Relaxed point defects in ScZn3N3 (P63/mmc)

Each is one defect in a periodic cell, named by the atoms that it adds and removes. Nearby atoms may have rearranged, and its site needn't be the most stable one. Unless it was free, the lattice is the bulk crystal's, which may come from another functional.

One N vacancy (N53Sc18Zn54, net moment 1 μB), relaxed in r2SCAN:
125
Lattice="-9.9058 0 0 4.9529 -8.5787 0 0 0 16.8898" pbc="T T T"
Sc 0 -5.721 0.014
Sc -8.253 -2.859 0.014
Sc -1.653 -2.859 0.014
N -3.304 -7.624 1.213
N 3.304 -7.624 1.213
N -4.953 -4.769 1.213
N 0 -7.624 1.258
N -1.655 -4.768 1.255
N 1.655 -4.768 1.255
N -6.605 -1.907 1.258
N -3.3 -1.907 1.258
N 0 -1.902 1.255
Zn -4.953 -6.672 2.126
Zn -1.674 -6.687 2.189
Zn 1.674 -6.687 2.189
Zn -6.579 -3.825 2.189
Zn -3.327 -3.825 2.189
Zn 0 -3.813 2.18
Zn -4.953 -0.953 2.19
Zn -8.254 -0.925 2.189
Zn -1.652 -0.925 2.189
Zn 0 -7.602 4.222
Zn -3.579 -7.466 4.222
Zn 3.579 -7.466 4.222
N -1.746 -6.701 4.222
N 1.746 -6.701 4.222
Zn -4.953 -5.086 4.222
Zn -1.661 -4.772 4.222
Zn 1.661 -4.772 4.222
N -6.531 -3.881 4.222
N -3.374 -3.881 4.222
N 0 -3.813 4.222
Zn -6.624 -1.918 4.222
Zn -3.281 -1.918 4.222
Zn 0 -1.895 4.222
N -4.953 -0.953 4.222
N -8.278 -0.856 4.222
N -1.628 -0.856 4.222
Zn -4.953 -6.672 6.319
Zn -1.674 -6.687 6.256
Zn 1.674 -6.687 6.256
Zn -6.579 -3.825 6.256
Zn -3.327 -3.825 6.256
Zn 0 -3.813 6.265
Zn -4.953 -0.953 6.255
Zn -8.254 -0.925 6.256
Zn -1.652 -0.925 6.256
N -3.304 -7.624 7.232
N 0 -7.624 7.186
N 3.304 -7.624 7.232
N -4.953 -4.769 7.232
N -1.655 -4.768 7.19
N 1.655 -4.768 7.19
N -6.605 -1.907 7.186
N -3.3 -1.907 7.186
N 0 -1.902 7.19
Sc 0 -5.721 8.431
Sc -8.253 -2.859 8.431
Sc -4.953 -2.858 8.449
Sc -1.653 -2.859 8.431
Sc -6.603 -0.001 8.449
Sc -3.303 -0.001 8.449
Sc -3.297 -5.716 8.465
Sc 3.297 -5.716 8.465
Sc 0 -0.006 8.465
N -4.953 -6.672 9.709
N -1.647 -6.672 9.696
N 1.647 -6.672 9.696
N -6.606 -3.809 9.696
N -3.299 -3.809 9.696
N 0 -3.813 9.683
N -8.253 -0.957 9.696
N -4.953 -0.953 9.69
N -1.653 -0.957 9.696
Zn -3.299 -7.627 10.631
Zn 0 -7.621 10.628
Zn 3.299 -7.627 10.631
Zn -4.953 -4.763 10.631
Zn -1.642 -4.761 10.626
Zn 1.642 -4.761 10.626
Zn -6.608 -1.908 10.628
Zn -3.298 -1.908 10.628
Zn 0 -1.916 10.626
N -3.301 -7.626 12.667
N 0 -7.626 12.667
N 3.301 -7.626 12.667
Zn -4.953 -6.672 12.667
Zn -1.651 -6.671 12.667
Zn 1.651 -6.671 12.667
N -4.953 -4.765 12.667
N -1.65 -4.766 12.667
N 1.65 -4.766 12.667
Zn -6.605 -3.813 12.667
Zn -3.301 -3.813 12.667
Zn 0 -3.813 12.667
N -6.604 -1.906 12.667
N -3.302 -1.906 12.667
N 0 -1.907 12.667
Zn -8.255 -0.954 12.667
Zn -4.953 -0.953 12.667
Zn -1.65 -0.954 12.667
Zn -3.299 -7.627 14.704
Zn 0 -7.621 14.707
Zn 3.299 -7.627 14.704
Zn -4.953 -4.763 14.704
Zn -1.642 -4.761 14.709
Zn 1.642 -4.761 14.709
Zn -6.608 -1.908 14.707
Zn -3.298 -1.908 14.707
Zn 0 -1.916 14.709
N -4.953 -6.672 15.626
N -1.647 -6.672 15.639
N 1.647 -6.672 15.639
N -6.606 -3.809 15.639
N -3.299 -3.809 15.639
N -8.253 -0.957 15.639
N -4.953 -0.953 15.645
N -1.653 -0.957 15.639
N 0 -3.813 15.652
Sc -3.297 -5.716 16.869
Sc 3.297 -5.716 16.869
Sc -4.953 -2.858 16.886
Sc -6.603 -0.001 16.886
Sc -3.303 -0.001 16.886
Sc 0 -0.006 16.869
